Relaxed point defects in BaMnB2O6 (R-3)

Each is one defect in a periodic cell, named by the atoms that it adds and removes. Nearby atoms may have rearranged, and its site needn't be the most stable one. Unless it was free, the lattice is the bulk crystal's, which may come from another functional.

One O vacancy (B28Ba14Mn14O83, net moment 2 μB), relaxed in r2SCAN+rVV10:
139
Lattice="-2.4311 -12.6324 0 12.1556 4.2108 0 -19.4489 -22.4576 11.331" pbc="T T T"
Ba -0.052 -8.481 0.047
Ba 4.843 -8.409 0.016
Ba 0.004 -0.056 0.008
Ba 9.775 0.003 0.004
O -1.171 -10.905 1.493
O 1.095 -10.321 1.613
O 8.402 -2.336 1.627
O -3.678 -15.074 1.71
O -1.365 -14.511 1.676
O 0.493 -12.62 1.702
B 0.109 -11.293 1.694
O 3.619 -10.863 1.7
O 5.887 -10.144 1.74
O 1.093 -6.726 1.734
O 0.411 -4.148 1.729
O 3.697 -2.553 1.716
O -4.403 -12.52 1.821
B 4.953 -11.137 1.848
O -3.951 -10.204 1.797
O -2.141 -8.278 1.803
O 2.854 -8.325 1.797
B 2.43 -7.018 1.837
B -2.444 -6.949 1.815
O 5.957 -6.739 1.799
O -1.456 -6.004 1.755
O 3.372 -6.023 1.751
B 0.067 -2.822 1.815
O 5.856 -1.529 1.761
O 7.824 0.2 1.808
B 7.296 -7.017 1.884
B 5.032 -2.584 1.924
O 5.673 -3.818 2.204
Mn -7.195 -18.119 2.831
Mn 0.081 -14.07 2.808
Mn -2.365 -9.893 2.782
Mn 2.468 -9.865 2.815
Mn 0.038 -5.622 2.847
Mn -4.789 -14.038 2.865
Mn 4.814 -5.79 2.98
B -5.654 -8.142 3.367
B -4.775 -16.846 3.848
B 2.494 -12.666 3.833
B -2.365 -12.644 3.843
O -7.46 -19.699 3.889
O -5.718 -17.842 3.949
O -3.449 -17.16 3.944
B 0.037 -16.868 3.881
O -5.172 -15.545 3.931
O -0.33 -15.541 3.914
O 1.584 -13.697 3.918
O -1.016 -12.952 3.864
O 2.047 -11.376 3.867
O 1.27 -8.853 3.919
B -0.031 -8.417 3.891
O 1.502 -5.211 3.942
O -8.317 -17.149 3.997
O -3.289 -13.651 3.952
O -5.909 -13.116 4.045
B -7.249 -12.758 4.024
O -2.75 -11.33 3.968
O 3.925 -9.511 3.96
O -5.76 -9.319 3.998
O -0.326 -7.077 3.997
O -1.081 -9.298 4.067
O 3.767 -4.61 4.067
O -7.529 -11.477 4.35
Ba -4.921 -19.74 5.624
Ba 0.034 -11.208 5.637
Ba -9.708 -19.669 5.748
Ba -2.379 -15.459 5.675
Ba -7.201 -15.446 5.703
Ba -4.932 -11.257 5.666
Ba 2.393 -7.061 5.665
O -3.764 -17.963 7.324
O -4.497 -15.364 7.324
O -13.469 -26.362 7.436
O -14.186 -23.8 7.441
O -11.052 -22.152 7.401
O -6.173 -22.138 7.359
O -13.638 -21.497 7.409
O -8.77 -21.496 7.407
O -3.899 -21.471 7.429
O -11.77 -19.574 7.399
O -6.929 -19.593 7.363
O -8.617 -17.933 7.427
O -11.187 -17.265 7.405
O -6.331 -17.302 7.365
O -9.309 -15.362 7.422
O -6.174 -13.695 7.437
O -1.315 -13.715 7.412
O -3.89 -13.057 7.403
O -2.014 -11.149 7.406
O -11.193 -25.681 7.46
O -9.318 -23.784 7.492
B -9.724 -22.478 7.527
B -4.842 -22.471 7.497
B -12.141 -18.251 7.505
B -7.29 -18.273 7.488
B -2.432 -18.277 7.481
B -9.702 -14.047 7.531
B -4.845 -14.041 7.491
Mn -4.851 -16.863 8.438
Mn -14.572 -25.276 8.535
Mn -12.148 -21.074 8.5
Mn -7.282 -21.075 8.484
Mn -9.709 -16.853 8.518
Mn -14.57 -16.845 8.504
Mn -9.7 -25.273 8.551
B -14.569 -28.078 9.525
B -9.693 -28.099 9.5
B -17.002 -23.863 9.49
B -12.134 -23.882 9.539
B -7.267 -23.873 9.519
O -15.523 -20.637 9.501
B -9.718 -19.663 9.503
B -14.579 -19.642 9.475
O -5.931 -15.78 9.53
O -17.393 -30.963 9.619
O -15.518 -29.065 9.601
O -18.088 -28.395 9.592
O -13.237 -28.411 9.621
O -10.056 -26.779 9.65
O -13.098 -24.856 9.646
O -15.677 -24.198 9.625
O -12.497 -22.559 9.605
O -7.64 -22.551 9.601
O -10.666 -20.652 9.594
O -5.802 -20.638 9.574
O -13.253 -19.991 9.601
O -8.386 -19.997 9.58
O -10.094 -18.346 9.62
O -5.226 -18.334 9.567
O -8.221 -16.443 9.622
O -14.939 -26.761 9.657
O -8.216 -24.855 9.656
O -10.811 -24.231 9.67
Ba -12.069 -26.693 11.304
Ba -17.035 -26.647 11.329
Ba -14.558 -22.357 11.252
